Relaxed point defects in MgAl2O4 (P3m1)

Each is one defect in a periodic cell, named by the atoms that it adds and removes. Nearby atoms may have rearranged, and its site needn't be the most stable one. Unless it was free, the lattice is the bulk crystal's, which may come from another functional.

O in place of one Mg atom (Al36Mg17O73, charge +2), loosely relaxed in r2SCAN:
126
Lattice="8.5657 4.9454 0 0 9.8908 0 0 0 14.067" pbc="T T T"
Al 1.442 2.477 0.03
Al 5.696 4.941 0.031
Al 0.002 4.975 0.017
Al 1.434 7.398 0.03
Al 4.312 7.398 0.017
Al 7.13 7.426 0.031
Al 2.871 9.89 0.029
Al 4.257 12.343 0.018
Al 7.135 12.342 0.032
O 0.001 6.6 1.024
O 5.725 6.581 1.018
O 2.85 11.53 1.025
O 0.001 1.739 1.152
O 1.346 4.073 1.158
O 4.362 4.068 1.158
O 2.861 6.677 1.156
O 1.511 9.014 1.153
O 4.209 9.013 1.156
O 7.221 9.019 1.157
O 5.709 11.625 1.158
O 7.058 13.961 1.151
Al 2.855 4.939 1.768
Al 0.002 9.887 1.765
Al 5.712 9.886 1.768
Al 0.001 3.283 2.434
Al 2.849 8.242 2.428
Al 5.718 13.187 2.431
Mg 0.001 6.583 3.033
Mg 5.706 6.591 3.03
Mg 2.862 11.536 3.033
O 0.001 4.735 3.543
O 5.72 4.748 3.549
O 2.855 4.939 3.518
O 1.592 7.517 3.549
O 4.105 7.515 3.541
O 7.308 7.501 3.55
O 2.848 9.692 3.549
O 0.001 9.886 3.539
O 5.711 9.886 3.518
O 4.462 12.461 3.542
O 6.977 12.462 3.55
O 1.258 2.555 3.551
Al 0.001 1.649 4.711
Al 1.423 4.106 4.693
Al 4.294 4.117 4.692
Al 2.85 6.596 4.692
Al 1.433 9.059 4.71
Al 4.273 9.062 4.692
Al 7.144 9.051 4.692
Al 5.717 11.543 4.692
Al 7.134 14.004 4.711
O 2.862 3.426 5.629
O 1.541 5.692 5.629
O 4.165 5.702 5.629
O 5.705 8.372 5.629
O 4.402 10.648 5.629
O 7.025 10.638 5.629
O 0.001 3.283 5.685
O 7.253 5.698 5.685
O 2.849 8.241 5.682
O 0.001 8.369 5.686
O 1.314 10.644 5.685
O 5.719 13.187 5.683
Mg 0 6.556 6.392
Mg 5.683 6.606 6.39
Mg 2.884 11.551 6.392
Mg 2.856 4.94 7.021
Mg 5.711 9.886 7.021
Mg 0.001 9.886 7.072
Mg 0 3.263 7.67
Mg 2.829 8.253 7.668
Mg 5.735 13.198 7.668
O 1.549 4.141 8.391
O 4.2 4.209 8.39
O 2.815 6.472 8.39
O 5.649 6.624 8.379
O 7.016 9.087 8.388
O 4.364 9.156 8.391
O 5.749 11.418 8.391
O 8.564 11.466 8.382
O 2.914 11.57 8.381
O 0 1.479 8.548
O 1.284 9.146 8.549
O 7.28 14.091 8.548
Al 6.99 5.85 9.318
Al 1.573 10.796 9.321
Al 8.564 13.016 9.319
Al 2.903 3.334 9.388
Al 1.44 5.704 9.388
Al 4.223 5.785 9.387
Al 5.664 8.28 9.387
Al 7.124 10.648 9.386
Al 4.34 10.731 9.389
O 2.855 4.94 10.418
O 5.709 9.887 10.418
O 5.716 5.152 10.547
O 1.237 7.313 10.546
O 4.423 7.332 10.549
O 6.958 7.303 10.547
O 2.845 10.098 10.548
O 7.325 12.261 10.548
O 1.602 2.356 10.55
O 8.563 10.054 10.551
O 4.137 12.277 10.552
O 8.546 4.946 11.053
Mg 8.563 8.208 11.137
Mg 2.823 8.255 11.134
Mg 5.737 13.199 11.136
Al -0.001 6.556 11.712
Al 5.678 6.608 11.705
Al 2.882 11.551 11.712
Mg 2.857 4.942 12.311
O 8.542 4.948 12.282
Mg 5.71 9.886 12.311
O 2.854 3.119 13.015
O 4.442 5.849 13.013
O 1.279 5.854 13.012
O 6.934 5.883 13.003
O 0 7.997 13.013
O 5.717 8.059 13.012
O 1.641 10.834 13.014
O 4.132 10.797 13.014
O 7.287 10.801 13.014
O 0.001 3.3 13.184
O 2.863 8.232 13.18
O 5.706 13.179 13.182

O in place of one Mg atom (Al36Mg17O73, charge -2), loosely relaxed in r2SCAN:
126
Lattice="8.5657 4.9454 0 0 9.8908 0 0 0 14.067" pbc="T T T"
Al 4.297 2.482 0.038
Al 0.014 4.966 0.016
Al 4.307 7.42 0.015
O 2.917 1.685 1.09
O 0.017 6.575 1.059
O 5.702 6.619 1.06
O 0.013 1.753 1.188
O 1.359 4.071 1.19
O 4.397 4.098 1.197
O 7.073 4.085 1.192
O 2.859 6.701 1.187
O 1.524 9.027 1.187
O 4.205 9.034 1.189
O 7.233 9.016 1.188
O 5.747 11.65 1.197
Al 0.016 0.01 1.727
Al 2.869 4.954 1.743
Al 5.725 9.9 1.743
Al 0.002 3.284 2.405
Al 5.74 3.314 2.409
Al 2.844 8.251 2.404
Mg 2.871 1.658 3.04
Mg 0.006 6.585 3.02
Mg 5.706 6.603 3.021
O 0.011 0.007 3.525
O 4.474 2.583 3.549
O 2.859 4.946 3.516
O 5.713 9.894 3.516
O 1.257 2.564 3.565
O 0.001 4.736 3.556
O 5.726 4.758 3.566
O 1.595 7.522 3.559
O 4.101 7.524 3.555
O 7.312 7.511 3.56
O 2.849 9.698 3.564
O 6.983 12.471 3.565
Al 0.001 1.652 4.706
Al 1.416 4.108 4.697
Al 4.293 4.121 4.69
Al 7.135 4.12 4.717
Al 2.847 6.608 4.697
Al 1.431 9.066 4.706
Al 4.266 9.063 4.697
Al 7.146 9.052 4.698
Al 5.715 11.549 4.69
O 2.857 3.421 5.628
O 1.529 5.701 5.626
O 4.162 5.707 5.63
O 5.702 8.364 5.626
O 7.023 10.641 5.63
O 4.391 10.655 5.628
O 1.315 0.759 5.677
O -0.001 3.285 5.695
O 5.706 3.294 5.672
O 7.253 5.712 5.662
O 2.845 8.247 5.693
O 0.007 8.371 5.661
Mg 5.689 6.592 6.447
Mg 8.553 11.522 6.445
Mg 2.867 1.655 6.46
Mg 2.833 4.948 7.045
Mg 5.701 9.87 7.045
Mg 8.561 4.942 7.103
Mg 5.657 3.266 7.662
Mg 8.563 8.184 7.716
Mg 2.805 8.266 7.713
O 7.19 4.151 8.32
O 2.881 1.663 8.429
O 1.533 4.16 8.372
O 4.154 4.21 8.361
O 2.799 6.475 8.368
O 5.649 6.602 8.41
O 4.37 9.137 8.371
O 7.008 9.077 8.367
O 5.724 11.384 8.361
O 8.541 11.481 8.407
O 8.548 6.423 8.528
O 1.271 9.132 8.522
Al 2.904 3.339 9.423
Al 1.401 5.72 9.414
Al 7.022 5.734 9.401
Al 4.196 5.807 9.412
Al 5.654 8.245 9.415
Al 7.128 10.621 9.411
Al 4.346 10.737 9.423
Al 8.477 13.102 9.399
Al 1.498 10.75 9.491
O 2.824 4.978 10.394
O 5.725 9.847 10.394
O 5.534 5.172 10.542
O 1.211 7.272 10.544
O 6.907 7.302 10.547
O 7.244 12.095 10.542
O 7.952 14.479 10.522
O 4.226 2.442 10.578
O 1.728 2.482 10.576
O 0.004 5.032 10.58
O 4.361 7.378 10.581
O 3.022 10.149 10.577
O 0.593 10.194 10.984
Mg 0.012 3.118 11.17
Mg 5.87 3.39 11.184
Mg 2.697 8.349 11.167
Al 5.676 6.593 11.738
Al 8.547 11.51 11.736
Al 2.926 1.69 11.761
Mg 2.866 4.955 12.281
Mg 5.722 9.897 12.281
O 1.303 5.818 13.041
O 6.904 5.906 13.011
O 0 7.97 13.01
O 5.69 8.112 13.041
O 1.732 1.001 13.064
O 2.927 3.191 13.071
O 4.388 5.874 13.054
O 4.225 10.832 13.071
O 7.281 10.753 13.054
O 0.018 3.296 13.212
O 5.734 3.312 13.22
O 2.863 8.259 13.211
Al 1.382 7.428 14.033
Al 7.123 7.375 14.034
Al 1.491 2.454 14.065
Al 5.746 5.003 14.052
Al 2.869 9.955 14.065
Al 7.205 12.366 14.052

O in place of one Mg atom (Al36Mg17O73, charge -4), loosely relaxed in r2SCAN:
126
Lattice="8.5657 4.9454 0 0 9.8908 0 0 0 14.067" pbc="T T T"
Al 1.431 2.431 0.027
Al 5.674 4.93 0.031
Al 4.269 7.346 0.026
Al 7.094 7.374 0.011
Al 2.842 9.884 0.028
Al 7.138 12.313 0.002
Al 4.238 12.292 0.079
O 8.542 11.522 1.014
O 1.311 4.118 1.079
O 5.686 6.537 1.057
O 8.547 6.633 1.148
O 4.216 8.936 1.143
O 1.497 8.963 1.098
O 7.192 9.026 1.123
O 2.824 11.473 1.091
O 7.014 13.915 1.127
O 4.343 4.018 1.205
O 2.846 6.622 1.153
O 5.69 11.588 1.181
Al 8.548 14.772 1.688
Al 2.813 4.859 1.806
Al 5.689 9.844 1.782
Al 2.946 8.118 2.384
Al 8.555 8.306 2.437
Al 5.657 13.129 2.445
Mg 8.552 11.646 3.015
Mg 5.814 6.535 3.089
Mg 2.704 11.446 3.237
O 1.437 2.928 3.313
O 7.257 7.667 3.44
O 3.003 9.562 3.391
O 8.52 14.479 3.357
O 5.699 4.69 3.536
O 2.934 5.024 3.55
O 1.682 7.431 3.488
O 8.531 9.813 3.526
O 5.691 9.892 3.538
O 6.888 12.384 3.543
O 4.392 2.535 3.574
O 4.191 7.437 3.555
Al 1.417 9.014 4.53
Al 1.419 4.171 4.642
Al 4.298 4.109 4.709
Al 2.899 6.589 4.701
Al 4.291 9.035 4.665
Al 7.142 9.066 4.655
Al 5.684 11.538 4.715
Al 7.187 13.997 4.68
O 1.599 10.761 4.89
Al 0.148 1.585 5.53
O 7.177 5.732 5.513
O 0.057 8.335 5.518
O 2.847 3.455 5.632
O 1.552 5.727 5.641
O 2.86 8.253 5.629
O 8.549 8.339 5.643
O 4.371 10.626 5.644
O 4.192 5.696 5.683
O 5.714 8.358 5.65
O 7.006 10.652 5.654
O 5.716 13.179 5.682
Mg 2.787 1.65 6.388
Mg 8.561 11.589 6.427
Mg 5.725 6.574 6.489
O 0.933 1.565 7.069
Mg 2.842 4.931 7.055
Mg 5.703 9.881 7.052
Mg 2.819 8.269 7.637
Mg 0.043 3.237 7.741
Mg 5.736 3.322 7.681
O 1.558 4.195 8.43
O 4.187 4.221 8.408
O 2.837 6.494 8.355
O 4.375 9.132 8.396
O 7.027 9.109 8.392
O 5.718 11.414 8.377
O 8.556 11.546 8.412
O 7.189 4.228 8.479
O 5.708 6.62 8.481
O 1.362 9.101 8.54
O 2.968 11.591 8.483
Al 1.31 0.944 8.697
O 8.464 6.822 9.184
Al 1.428 5.781 9.399
Al 4.241 5.815 9.405
Al 5.68 8.268 9.447
Al 7.123 10.699 9.384
Al 8.519 13.246 9.401
Al 2.914 3.354 9.487
Al 7.098 5.706 9.544
Al 4.304 10.723 9.459
O 2.876 5.043 10.408
O 5.721 9.905 10.404
O 8.561 10.031 10.537
O 5.607 5.176 10.621
O 1.224 7.286 10.574
O 4.339 7.349 10.576
O 7.268 12.171 10.564
O 4.228 12.315 10.616
O 8.314 14.645 10.58
O 3.011 10.117 10.682
O 1.798 2.657 10.784
O 6.766 7.442 10.76
Mg 8.553 8.085 10.8
Mg 2.757 8.301 11.074
Mg 5.805 13.235 11.148
Al 8.538 11.487 11.687
Al 2.91 11.556 11.732
Al 5.579 6.608 11.767
Mg 2.78 4.836 12.275
Mg 5.682 9.826 12.284
Mg 8.555 4.95 12.376
O 1.243 5.828 12.991
O 4.367 5.8 13.047
O 1.583 10.779 13.043
O 7.256 10.765 13.01
O 8.534 12.984 13.02
O 2.887 3.099 13.134
O 6.935 5.819 13.057
O 5.638 8.037 13.085
O 4.155 10.766 13.095
O 2.831 8.199 13.18
O 8.535 8.186 13.188
O 5.685 13.149 13.21
Al 8.54 9.869 14.033
Al 1.379 7.368 14.051

O in place of one Mg atom (Al36Mg17O73, charge +1, atomic moments summing to 0.9 μB), loosely relaxed in r2SCAN:
126
Lattice="8.5657 4.9454 0 0 9.8908 0 0 0 14.067" pbc="T T T"
Al 1.457 2.448 0.009
Al 0.015 4.969 0.019
Al 5.705 4.953 0.017
Al 1.431 7.396 0.016
Al 4.314 7.405 0.018
Al 7.134 7.429 0.021
Al 2.855 9.914 0.008
Al 4.266 12.342 0.018
Al 7.162 12.343 0.014
O 0.011 6.59 1.032
O 5.73 6.586 1.02
O 2.874 11.54 1.044
O 7.067 13.965 1.15
O 0.002 1.741 1.161
O 1.351 4.067 1.167
O 4.377 4.075 1.164
O 2.867 6.68 1.164
O 1.519 9.011 1.164
O 4.21 9.013 1.165
O 7.225 9.017 1.166
O 5.725 11.633 1.165
Al 2.86 4.937 1.761
Al 0.01 9.888 1.752
Al 5.714 9.891 1.761
Al 0.009 3.281 2.425
Al 2.851 8.246 2.422
Al 5.727 13.189 2.422
Mg 0.007 6.582 3.027
Mg 5.711 6.593 3.023
Mg 2.869 11.539 3.03
O 0.005 4.734 3.547
O 2.861 4.939 3.517
O 4.109 7.517 3.546
O 0.006 9.887 3.533
O 5.715 9.889 3.517
O 4.47 12.465 3.546
O 1.262 2.555 3.558
O 5.726 4.75 3.552
O 1.597 7.517 3.555
O 7.313 7.503 3.554
O 2.851 9.694 3.558
O 6.983 12.465 3.553
Al 0.004 1.649 4.711
Al 1.426 4.106 4.695
Al 4.297 4.118 4.693
Al 2.853 6.598 4.694
Al 1.436 9.06 4.711
Al 4.275 9.064 4.695
Al 7.147 9.053 4.694
Al 5.72 11.545 4.693
Al 7.139 14.006 4.709
O 2.865 3.424 5.632
O 1.542 5.694 5.631
O 4.168 5.703 5.632
O 5.708 8.372 5.632
O 7.028 10.64 5.632
O 4.403 10.652 5.631
O 0.002 3.284 5.689
O 7.255 5.7 5.681
O 2.852 8.242 5.688
O 0.004 8.37 5.683
O 1.316 10.644 5.686
O 5.722 13.189 5.685
Mg 0.002 6.56 6.404
Mg 5.687 6.605 6.402
Mg 2.882 11.55 6.407
Mg 2.854 4.94 7.031
Mg 5.709 9.889 7.031
Mg 8.563 14.832 7.078
Mg 8.563 8.209 7.681
Mg 2.825 8.254 7.682
Mg 5.727 13.194 7.676
O 2.898 1.672 8.39
O 1.544 4.149 8.392
O 4.19 4.202 8.394
O 2.818 6.47 8.389
O 5.655 6.618 8.387
O 7.015 9.094 8.39
O 4.365 9.152 8.39
O 5.736 11.416 8.394
O 8.559 11.478 8.388
O 7.268 4.195 8.524
O 8.559 6.426 8.537
O 1.277 9.146 8.543
Al 7 5.836 9.342
Al 8.552 13.032 9.344
Al 1.554 0.899 9.352
Al 2.889 3.327 9.403
Al 1.434 5.713 9.396
Al 4.225 5.781 9.395
Al 5.665 8.276 9.393
Al 4.327 10.727 9.403
Al 7.121 10.658 9.399
O 2.851 4.944 10.417
O 5.706 9.884 10.417
O 1.24 7.306 10.547
O 6.947 7.312 10.547
O 1.606 2.368 10.552
O 5.697 5.153 10.55
O 4.413 7.338 10.553
O 8.562 10.047 10.557
O 2.852 10.096 10.551
O 7.313 12.248 10.553
O 4.132 12.274 10.562
O 8.514 4.949 10.833
Mg 8.562 8.199 11.15
Mg 5.731 13.197 11.142
Mg 2.811 8.261 11.151
Al 0.003 6.554 11.724
Al 5.669 6.616 11.712
Al 2.862 11.539 11.738
O 8.372 4.87 12.093
Mg 2.864 4.936 12.311
Mg 5.714 9.891 12.311
O 2.876 3.133 13.026
O 1.294 5.833 13.02
O 4.431 5.856 13.018
O 6.919 5.914 12.99
O 0.022 7.968 13.008
O 5.711 8.076 13.018
O 1.65 10.834 13.026
O 4.158 10.801 13.024
O 7.292 10.781 13.022
O 0.006 3.299 13.19
O 2.87 8.233 13.189
O 5.72 13.186 13.185

O in place of one Mg atom (Al36Mg17O73, charge -1, atomic moments summing to 0.9 μB), loosely relaxed in r2SCAN:
126
Lattice="8.5657 4.9454 0 0 9.8908 0 0 0 14.067" pbc="T T T"
Al 4.278 2.476 0.034
Al 0 4.97 0.02
Al 4.299 7.416 0.019
O 2.878 1.668 1.057
O 0.003 6.575 1.057
O 5.693 6.613 1.058
O 0.002 1.75 1.18
O 1.349 4.068 1.178
O 4.379 4.087 1.186
O 7.057 4.079 1.186
O 2.845 6.701 1.176
O 1.509 9.026 1.178
O 4.19 9.033 1.177
O 7.222 9.013 1.178
O 5.725 11.646 1.184
Al 0.001 0.007 1.736
Al 2.858 4.953 1.746
Al 5.712 9.895 1.744
Al 5.728 3.311 2.409
Al 8.563 8.227 2.405
Al 2.837 8.253 2.403
Mg 2.864 1.656 3.021
Mg 5.698 6.603 3.022
Mg 8.564 11.528 3.02
O 0.001 0.004 3.535
O 2.853 4.948 3.517
O 5.707 9.891 3.515
O 1.254 2.561 3.564
O 4.464 2.58 3.551
O 5.72 4.757 3.566
O 1.587 7.524 3.56
O 4.095 7.527 3.553
O 7.308 7.507 3.562
O 2.841 9.7 3.563
O 8.563 9.678 3.556
O 6.977 12.47 3.565
Al 1.418 4.109 4.695
Al 4.292 4.123 4.691
Al 7.132 4.12 4.715
Al 2.845 6.607 4.694
Al 8.563 6.597 4.711
Al 1.427 9.066 4.71
Al 4.266 9.066 4.694
Al 7.141 9.053 4.694
Al 5.714 11.549 4.69
O 2.858 3.427 5.633
O 1.533 5.7 5.631
O 4.162 5.71 5.634
O 5.7 8.367 5.63
O 7.023 10.642 5.631
O 4.395 10.654 5.632
O 1.311 0.759 5.689
O 5.71 3.298 5.685
O 7.252 5.706 5.684
O 2.842 8.248 5.694
O 8.563 8.23 5.695
O 0 8.373 5.679
Mg 2.875 1.661 6.433
Mg 5.684 6.602 6.437
Mg 8.558 11.513 6.427
Mg 2.845 4.949 7.043
Mg 5.708 9.877 7.04
Mg 8.564 14.834 7.101
Mg 0.004 3.25 7.704
Mg 5.692 3.287 7.674
Mg 2.821 8.263 7.702
O 2.895 1.671 8.409
O 1.544 4.158 8.384
O 4.176 4.215 8.378
O 2.818 6.477 8.382
O 5.677 6.607 8.411
O 4.377 9.145 8.382
O 7.018 9.082 8.38
O 5.739 11.399 8.372
O 8.555 11.485 8.397
O 7.231 14.06 8.428
O 1.282 9.14 8.542
O 0.008 1.481 8.556
Al 2.905 3.341 9.418
Al 1.425 5.721 9.412
Al 4.221 5.8 9.415
Al 7.032 5.793 9.402
Al 5.667 8.259 9.417
Al 7.132 10.633 9.408
Al 4.353 10.739 9.413
Al 1.553 10.784 9.428
Al 8.505 13.057 9.377
O 2.844 4.964 10.41
O 5.727 9.87 10.406
O 5.609 5.165 10.542
O 1.224 7.28 10.537
O 7.271 12.152 10.528
O 1.674 2.436 10.558
O 4.188 2.43 10.572
O 0.008 5.08 10.57
O 6.937 7.32 10.558
O 4.398 7.36 10.577
O 2.996 10.135 10.554
O 8.003 4.701 10.679
O 0.702 9.936 10.989
Mg 0.007 3.221 11.17
Mg 2.753 8.307 11.161
Mg 5.808 13.241 11.187
Al 2.906 1.684 11.758
Al 5.697 6.597 11.756
Al 8.553 11.529 11.753
Mg 2.86 4.956 12.302
Mg 5.707 9.893 12.3
O 1.678 0.985 13.018
O 2.903 3.171 13.044
O 1.291 5.821 13.032
O 4.392 5.872 13.04
O 6.913 5.903 13.015
O 5.683 8.105 13.035
O 4.186 10.829 13.045
O 7.272 10.759 13.036
O 8.556 12.928 13.011
O 0.003 3.303 13.201
O 5.719 3.306 13.21
O 2.853 8.253 13.197
Al 1.369 7.427 14.039
Al 7.113 7.375 14.045
Al 1.462 2.447 14.054
Al 5.742 5 14.053
Al 2.837 9.944 14.051
Al 7.194 12.365 14.051

O in place of one Mg atom (Al36Mg17O73, charge -3, atomic moments summing to 0.9 μB), loosely relaxed in r2SCAN:
126
Lattice="8.5657 4.9454 0 0 9.8908 0 0 0 14.067" pbc="T T T"
Al 1.444 2.438 0.037
Al 5.694 4.942 0.024
Al 4.299 7.368 0.013
Al 7.107 7.382 0.012
Al 2.846 9.897 0.036
Al 7.143 12.328 0.001
Al 4.233 12.309 0.057
O 5.702 6.555 1.043
O 8.549 11.538 1.012
O 1.324 4.111 1.079
O 2.857 6.641 1.14
O 8.547 6.658 1.135
O 1.504 8.976 1.099
O 4.219 8.956 1.134
O 7.199 9.034 1.11
O 2.835 11.499 1.069
O 7.022 13.929 1.115
O 4.337 4.033 1.17
O 5.687 11.599 1.161
Al 8.551 14.791 1.695
Al 2.82 4.888 1.791
Al 5.692 9.858 1.781
Al 2.922 8.138 2.391
Al 8.532 8.297 2.445
Al 5.638 13.131 2.436
Mg 8.535 11.642 3.02
Mg 5.787 6.538 3.096
Mg 2.695 1.568 3.329
O 1.367 2.871 3.36
O 7.225 7.674 3.446
O 2.953 9.577 3.414
O 8.516 14.533 3.373
O 5.661 4.69 3.516
O 2.894 5.003 3.539
O 1.657 7.44 3.489
O 8.514 9.811 3.515
O 5.664 9.906 3.536
O 6.872 12.396 3.53
O 4.377 2.538 3.567
O 4.164 7.449 3.553
Al 1.398 4.165 4.644
Al 1.392 9.018 4.565
Al 7.11 9.088 4.646
Al 4.268 4.1 4.708
Al 2.87 6.587 4.695
Al 4.26 9.046 4.681
Al 5.655 11.544 4.716
Al 7.156 13.997 4.666
O 1.571 10.755 5.009
Al 0.058 1.615 5.473
O 7.109 5.733 5.476
O 0.018 8.33 5.512
O 2.818 3.429 5.646
O 1.534 5.721 5.644
O 2.839 8.241 5.636
O 8.513 8.368 5.637
O 5.692 3.292 5.672
O 4.162 5.69 5.671
O 5.689 8.372 5.651
O 4.336 10.64 5.659
O 6.983 10.667 5.651
Mg 8.547 11.59 6.418
Mg 2.718 1.617 6.504
Mg 5.688 6.584 6.462
Mg 2.846 4.932 7.048
Mg 5.698 9.89 7.044
O 0.792 1.526 7.076
Mg 2.822 8.269 7.642
Mg 0.059 3.302 7.687
Mg 5.751 13.209 7.662
O 1.57 4.199 8.431
O 4.196 4.191 8.409
O 2.865 6.482 8.385
O 0.011 6.594 8.415
O 4.393 9.122 8.404
O 7.037 9.124 8.391
O 5.728 11.419 8.397
O 7.2 4.183 8.519
O 5.714 6.596 8.452
O 2.935 11.554 8.51
O 1.416 9.108 8.572
O 8.516 6.75 8.92
Al 2.898 3.311 9.439
Al 1.449 5.775 9.402
Al 4.266 5.774 9.404
Al 0.01 8.294 9.359
Al 5.713 8.252 9.412
Al 1.437 10.707 9.399
Al 4.32 10.715 9.427
Al 7.141 10.708 9.387
Al 7.125 5.714 9.456
O 2.878 4.962 10.427
O 5.721 9.888 10.417
O 8.562 14.798 10.495
O 0.001 5.102 10.553
O 5.677 5.145 10.609
O 1.26 7.272 10.584
O 4.407 7.323 10.575
O 2.91 10.1 10.629
O 7.308 12.226 10.572
O 4.184 12.275 10.622
O 1.696 2.428 10.657
O 6.88 7.356 10.658
Mg 0.002 3.222 10.991
Mg 2.812 8.254 11.079
Mg 5.764 13.196 11.129
Al 5.658 6.592 11.744
Al 8.558 11.51 11.699
Al 2.902 11.54 11.754
Mg 2.832 4.906 12.31
Mg 5.704 9.856 12.303
Mg 0.001 9.889 12.351
O 1.26 5.842 12.998
O 4.409 5.823 13.031
O 6.965 5.827 13.033
O 5.683 8.043 13.038
O 1.583 10.784 13.039
O 7.273 10.784 13.005
O 8.546 12.997 13.008
O 2.867 3.105 13.062
O 4.143 10.771 13.055
O 2.851 8.212 13.171
O 8.551 8.209 13.16
O 5.685 13.157 13.191
Al 8.552 9.895 14.05
Al 1.391 7.386 14.055

O in place of one Al atom (Al35Mg18O73, charge +1), loosely relaxed in r2SCAN:
126
Lattice="8.5657 4.9454 0 0 9.8908 0 0 0 14.067" pbc="T T T"
Al 1.416 2.475 0.019
Al 4.227 2.467 0.015
Al 5.701 4.977 0.02
Al 1.387 7.402 0.021
Al 4.315 7.405 0.022
Al 7.119 7.417 0.02
Al 2.852 9.944 0.02
Al 8.549 9.947 0.014
Al 7.136 12.372 0.019
O 2.834 1.651 1.032
O 5.704 6.601 1.031
O 8.556 11.565 1.032
O 6.82 3.959 1.112
O 8.553 6.964 1.097
O 4.297 4.06 1.163
O 1.344 4.151 1.158
O 2.885 6.673 1.173
O 1.697 8.918 1.175
O 4.23 9.008 1.173
O 7.199 9.096 1.158
O 5.648 11.606 1.162
Al 2.846 4.951 1.764
Al 5.703 9.9 1.763
O 0.133 9.677 1.992
Al 0.002 3.325 2.383
Al 2.923 8.202 2.421
Al 5.679 13.167 2.393
Mg 0.008 6.629 3
Mg 5.772 6.555 2.993
Mg 2.822 11.508 2.999
O 0.118 9.81 3.26
O 2.863 4.941 3.54
O 5.715 9.884 3.54
O 1.253 2.584 3.557
O 5.716 4.716 3.566
O 0.007 4.772 3.555
O 1.641 7.502 3.567
O 4.164 7.485 3.569
O 7.336 7.524 3.562
O 2.882 9.658 3.568
O 4.431 12.439 3.557
O 6.952 12.455 3.56
Al 0.02 1.782 4.747
Al 4.264 4.091 4.689
Al 1.433 4.152 4.687
Al 2.901 6.567 4.698
Al 4.326 9.037 4.699
Al 7.153 9.094 4.686
Al 5.684 11.514 4.688
Al 1.554 8.985 4.754
Al 7.03 13.92 4.756
O 7.291 5.678 5.541
O 0.011 8.378 5.569
O 1.309 10.629 5.558
O 0.012 3.339 5.7
O 2.837 3.416 5.65
O 1.563 5.717 5.658
O 4.197 5.67 5.658
O 2.909 8.208 5.705
O 5.751 8.363 5.657
O 4.393 10.62 5.659
O 7.025 10.665 5.65
O 5.675 13.151 5.703
Mg 0.01 6.592 6.437
Mg 5.736 6.577 6.429
Mg 2.856 11.527 6.435
Mg 2.866 4.935 7.047
Mg 0.015 9.883 7.013
Mg 5.726 9.886 7.047
Mg 5.688 3.288 7.679
Mg 2.872 8.233 7.681
Mg 8.563 8.266 7.676
O 2.85 1.646 8.421
O 1.537 4.194 8.413
O 4.169 4.181 8.406
O 7.249 4.19 8.366
O 2.856 6.462 8.411
O 8.563 6.466 8.364
O 0.001 6.603 8.422
O 5.713 6.594 8.418
O 1.321 9.131 8.365
O 4.399 9.133 8.412
O 7.032 9.136 8.406
O 5.704 11.409 8.412
Al 1.411 0.818 9.408
Al 2.85 3.31 9.426
Al 1.431 5.775 9.433
Al 4.272 5.76 9.426
Al 7.141 5.77 9.412
Al 5.715 8.258 9.426
Al 4.282 10.713 9.433
Al 7.124 10.715 9.425
Al 8.565 13.208 9.409
O 2.847 4.95 10.434
O 8.557 4.953 10.414
O 5.705 9.897 10.434
O 1.571 2.379 10.551
O 4.096 2.378 10.564
O 5.705 5.142 10.555
O 1.253 7.342 10.56
O 4.442 7.328 10.565
O 6.967 7.326 10.553
O 2.837 10.084 10.559
O 8.555 10.104 10.564
O 7.292 12.29 10.553
Mg 5.691 3.303 11.145
Mg 8.553 8.261 11.14
Mg 2.85 8.248 11.162
Al 2.827 1.654 11.741
Al 5.708 6.599 11.743
Al 8.55 11.566 11.741
Mg 2.84 4.949 12.333
Mg 8.549 4.959 12.345
Mg 5.705 9.905 12.333
O 1.564 0.915 13.019
O 2.824 3.125 13.013
O 1.266 5.884 13.012
O 4.423 5.864 13.016
O 6.97 5.869 13.009
O 5.704 8.079 13.017
O 4.111 10.805 13.012
O 7.276 10.836 13.013
O 8.557 13.031 13.024
O 8.551 8.309 13.144
O 5.656 3.289 13.155
O 2.853 8.25 13.203
